Relaxed structures: SiBiTe3

In SiBiTe3, every Te atom was replaced by S or Se. Each began in the structure of SiBiTe3, and the atoms and the lattice relaxed within its symmetry.

SiBiS3 (P-31m), relaxed in rVV10 (our DFT code):
{"group": "P-31m", "cell": {"a": 6.615, "c": 6.609}, "sites": [["Bi", "2c", "1/3", "2/3", 0], ["S", "6k", 0, 0.3127, 0.2726], ["Si", "2e", 0, 0, 0.1738]]}

SiBiS3 (P-31m), relaxed in r2SCAN+D3(BJ) (our DFT code):
{"group": "P-31m", "cell": {"a": 6.517, "c": 6.637}, "sites": [["Bi", "2c", "1/3", "2/3", 0], ["S", "6k", 0, 0.3138, 0.267], ["Si", "2e", 0, 0, 0.1712]]}

SiBiS3 (P-31m), relaxed in r2SCAN+rVV10 (VASP):
{"group": "P-31m", "cell": {"a": 6.519, "c": 6.641}, "sites": [["Bi", "2c", "1/3", "2/3", 0], ["S", "6k", 0, 0.3136, 0.2674], ["Si", "2e", 0, 0, 0.1713]]}

SiBiS3 (P-31m), relaxed in LDA (CP2K):
{"group": "P-31m", "cell": {"a": 6.455, "c": 6.372}, "sites": [["Bi", "2c", "1/3", "2/3", 0], ["S", "6k", 0, 0.3151, 0.2791], ["Si", "2e", 0, 0, 0.1769]]}

SiBiSe3 (P-31m), relaxed in rVV10 (our DFT code):
{"group": "P-31m", "cell": {"a": 6.914, "c": 6.833}, "sites": [["Bi", "2c", "1/3", "2/3", 0], ["Se", "6k", 0, 0.3194, 0.2783], ["Si", "2e", 0, 0, 0.1696]]}

SiBiSe3 (P-31m), relaxed in r2SCAN+rVV10 (VASP):
{"group": "P-31m", "cell": {"a": 6.796, "c": 6.893}, "sites": [["Bi", "2c", "1/3", "2/3", 0], ["Se", "6k", 0, 0.3197, 0.2713], ["Si", "2e", 0, 0, 0.1663]]}

SiBiSe3 (P-31m), relaxed in LDA (CP2K):
{"group": "P-31m", "cell": {"a": 6.731, "c": 6.63}, "sites": [["Bi", "2c", "1/3", "2/3", 0], ["Se", "6k", 0, 0.3222, 0.2813], ["Si", "2e", 0, 0, 0.1713]]}

SiBiSe3 (P-31m), held on the lattice of SiBiTe3, relaxed in HSE06+D3 (VASP):
{"group": "P-31m", "cell": {"a": 7.276, "c": 7.378}, "sites": [["Bi", "2c", "1/3", "2/3", 0], ["Se", "6k", 0, 0.308, 0.2369], ["Si", "2e", 0, 0, 0.1534]]}

SiBiSe3 (P-31m), held on the lattice of SiBiTe3, relaxed in rVV10 (our DFT code):
{"group": "P-31m", "cell": {"a": 7.422, "c": 7.231}, "sites": [["Bi", "2c", "1/3", "2/3", 0], ["Se", "6k", 0, 0.3074, 0.2501], ["Si", "2e", 0, 0, 0.1592]]}

SiBiSe3 (P-31m), held on the lattice of SiBiTe3, relaxed in r2SCAN+D3(BJ) (our DFT code):
{"group": "P-31m", "cell": {"a": 7.292, "c": 7.315}, "sites": [["Bi", "2c", "1/3", "2/3", 0], ["Se", "6k", 0, 0.3077, 0.2411], ["Si", "2e", 0, 0, 0.1552]]}

SiBiSe3 (P-31m), held on the lattice of SiBiTe3, relaxed in r2SCAN+rVV10 (VASP):
{"group": "P-31m", "cell": {"a": 7.301, "c": 7.33}, "sites": [["Bi", "2c", "1/3", "2/3", 0], ["Se", "6k", 0, 0.3076, 0.241], ["Si", "2e", 0, 0, 0.155]]}

SiBiSe3 (P-31m), held on the lattice of SiBiTe3, relaxed in LDA (CP2K):
{"group": "P-31m", "cell": {"a": 7.231, "c": 7.053}, "sites": [["Bi", "2c", "1/3", "2/3", 0], ["Se", "6k", 0, 0.3101, 0.2495], ["Si", "2e", 0, 0, 0.1597]]}
